Relaxed structures from a DFT study of MoO2(NH2)Cl adsorbed on Mo/N-terminated β-Mo2N(001)

They can include metastable forms and reference structures, such as a clean host or a free molecule. Learned potentials proposed many of the starting structures, and made any amorphous part.

A slab (ClH2Mo73N37O2), relaxed in rev-vdW-DF2 with the first 72 atoms held:
115
Lattice="12.0037 0 0 -3.0009 9.0027 0 0 0 25" pbc="T T F"
Mo 1.511 1.5 6
Mo 7.512 1.5 6
Mo -1.49 4.501 6
Mo 4.511 4.501 6
Mo 1.51 7.502 6
Mo 7.512 7.502 6
N 0.01 0 6.094
N 6.012 0 6.094
N 3.011 3.001 6.094
N 9.013 3.001 6.094
N 0.01 6.002 6.094
N 6.012 6.002 6.094
Mo 4.511 1.5 6.188
Mo 10.513 1.5 6.188
Mo 1.511 4.501 6.188
Mo 7.512 4.501 6.188
Mo -1.49 7.502 6.188
Mo 4.511 7.502 6.188
Mo 3.011 0 7.997
Mo 9.013 0 7.997
Mo 0.01 3.001 7.997
Mo 6.012 3.001 7.997
Mo 3.011 6.002 7.997
Mo 9.013 6.002 7.997
N 1.511 1.5 8.091
N 7.512 1.5 8.091
N -1.49 4.501 8.091
N 4.511 4.501 8.091
N 1.51 7.502 8.091
N 7.512 7.502 8.091
Mo 0.01 0 8.185
Mo 6.012 0 8.185
Mo 3.011 3.001 8.185
Mo 9.013 3.001 8.185
Mo 0.01 6.002 8.185
Mo 6.012 6.002 8.185
Mo 4.511 1.5 9.993
Mo 10.513 1.5 9.993
Mo 1.511 4.501 9.993
Mo 7.512 4.501 9.993
Mo -1.49 7.502 9.993
Mo 4.511 7.502 9.993
N 3.011 0 10.088
N 9.013 0 10.088
N 0.01 3.001 10.088
N 6.012 3.001 10.088
N 3.011 6.002 10.088
N 9.013 6.002 10.088
Mo 1.511 1.5 10.182
Mo 7.512 1.5 10.182
Mo -1.49 4.501 10.182
Mo 4.511 4.501 10.182
Mo 1.51 7.502 10.182
Mo 7.512 7.502 10.182
Mo 0.01 0 11.99
Mo 6.012 0 11.99
Mo 3.011 3.001 11.99
Mo 9.013 3.001 11.99
Mo 0.01 6.002 11.99
Mo 6.012 6.002 11.99
N 4.511 1.5 12.084
N 10.513 1.5 12.084
N 1.511 4.501 12.084
N 7.512 4.501 12.084
N -1.49 7.502 12.084
N 4.511 7.502 12.084
Mo 3.011 0 12.178
Mo 9.013 0 12.178
Mo 0.01 3.001 12.178
Mo 6.012 3.001 12.178
Mo 3.011 6.002 12.178
Mo 9.013 6.002 12.178
N 0.003 0.004 14.04
N 8.998 3.012 14.046
N 0.013 5.998 14.028
N 3.02 2.983 14.053
Mo -1.471 4.512 14.12
N 6.009 6.001 14.05
Mo 1.497 7.486 14.146
Mo 7.518 7.523 14.113
N 3.011 8.999 14.054
Mo 1.496 1.478 14.158
Mo 7.504 1.506 14.156
Mo 4.52 4.498 14.155
Mo 4.543 1.524 14.256
Mo 10.514 1.526 14.252
Mo 1.505 4.477 14.253
Mo 7.478 4.478 14.251
Mo -1.492 7.486 14.258
Mo 4.511 7.505 14.26
Mo 6.062 0.025 16.047
Mo 0.011 2.997 15.97
Mo 6.006 3 15.971
Mo 9.005 2.969 16.035
Mo 3.023 3.055 16.039
Mo 3.021 6.01 15.973
Mo 5.967 5.993 16.044
Mo 5.996 8.999 15.967
Mo 9.021 6.042 16.105
Mo -2.925 8.981 16.117
Mo -0.016 8.968 16.107
N -1.48 4.438 16.237
Mo -0.028 6.058 16.153
N 7.443 7.53 16.214
N 1.534 1.562 16.272
N 1.587 7.504 16.259
N 7.507 1.524 16.359
N 4.521 4.498 16.359
Mo -1.502 7.335 18.009
O 9.079 6.138 18.088
O -0.095 6.152 18.146
N -0.069 8.94 18.262
Cl 11.883 0.176 18.583
H 2.622 0.82 18.678
H 0.814 8.663 18.699

A slab (ClH2Mo73N37O2), relaxed in rev-vdW-DF2 with the first 72 atoms held:
115
Lattice="12.0037 0 0 -3.0009 9.0027 0 0 0 25" pbc="T T F"
Mo 1.511 1.5 6
Mo 7.512 1.5 6
Mo -1.49 4.501 6
Mo 4.511 4.501 6
Mo 1.51 7.502 6
Mo 7.512 7.502 6
N 0.01 0 6.094
N 6.012 0 6.094
N 3.011 3.001 6.094
N 9.013 3.001 6.094
N 0.01 6.002 6.094
N 6.012 6.002 6.094
Mo 4.511 1.5 6.188
Mo 10.513 1.5 6.188
Mo 1.511 4.501 6.188
Mo 7.512 4.501 6.188
Mo -1.49 7.502 6.188
Mo 4.511 7.502 6.188
Mo 3.011 0 7.997
Mo 9.013 0 7.997
Mo 0.01 3.001 7.997
Mo 6.012 3.001 7.997
Mo 3.011 6.002 7.997
Mo 9.013 6.002 7.997
N 1.511 1.5 8.091
N 7.512 1.5 8.091
N -1.49 4.501 8.091
N 4.511 4.501 8.091
N 1.51 7.502 8.091
N 7.512 7.502 8.091
Mo 0.01 0 8.185
Mo 6.012 0 8.185
Mo 3.011 3.001 8.185
Mo 9.013 3.001 8.185
Mo 0.01 6.002 8.185
Mo 6.012 6.002 8.185
Mo 4.511 1.5 9.993
Mo 10.513 1.5 9.993
Mo 1.511 4.501 9.993
Mo 7.512 4.501 9.993
Mo -1.49 7.502 9.993
Mo 4.511 7.502 9.993
N 3.011 0 10.088
N 9.013 0 10.088
N 0.01 3.001 10.088
N 6.012 3.001 10.088
N 3.011 6.002 10.088
N 9.013 6.002 10.088
Mo 1.511 1.5 10.182
Mo 7.512 1.5 10.182
Mo -1.49 4.501 10.182
Mo 4.511 4.501 10.182
Mo 1.51 7.502 10.182
Mo 7.512 7.502 10.182
Mo 0.01 0 11.99
Mo 6.012 0 11.99
Mo 3.011 3.001 11.99
Mo 9.013 3.001 11.99
Mo 0.01 6.002 11.99
Mo 6.012 6.002 11.99
N 4.511 1.5 12.084
N 10.513 1.5 12.084
N 1.511 4.501 12.084
N 7.512 4.501 12.084
N -1.49 7.502 12.084
N 4.511 7.502 12.084
Mo 3.011 0 12.178
Mo 9.013 0 12.178
Mo 0.01 3.001 12.178
Mo 6.012 3.001 12.178
Mo 3.011 6.002 12.178
Mo 9.013 6.002 12.178
N -0.003 0.014 14.05
N 3.014 2.996 14.028
N 9.008 3.003 14.048
N 0.005 6.006 14.031
N 3.023 8.991 14.046
Mo 1.536 1.519 14.147
Mo -1.483 4.519 14.117
N 6.007 5.999 14.057
Mo 1.503 7.479 14.128
Mo 7.52 1.495 14.153
Mo 10.475 1.471 14.249
Mo 4.481 4.482 14.163
Mo 7.504 7.507 14.159
Mo 4.512 1.484 14.256
Mo 1.504 4.508 14.265
Mo 7.509 4.504 14.258
Mo -1.487 7.522 14.253
Mo 4.543 7.522 14.255
Mo 6.018 0.044 16.035
Mo 9.02 0.003 15.969
Mo 6.034 3.006 15.971
Mo 8.969 2.986 16.042
Mo 6.055 6.009 16.049
Mo 9 5.997 15.967
Mo 0.016 8.997 15.963
Mo 9.01 8.962 16.038
Mo 0.037 3.02 16.079
Mo 2.998 5.98 16.081
Mo 2.957 3.058 16.156
N 10.437 4.517 16.226
Mo 0.071 5.971 16.174
N 1.527 7.555 16.235
N 1.524 1.433 16.265
N 4.579 4.481 16.265
N 7.523 1.486 16.355
N 7.506 7.513 16.36
Mo 1.326 4.473 18.015
O 0.128 3.094 18.084
O 0.145 5.922 18.149
N 2.954 3.067 18.303
Cl 3.165 6.117 18.555
H 3.814 3.405 18.741
H 2.681 2.188 18.754
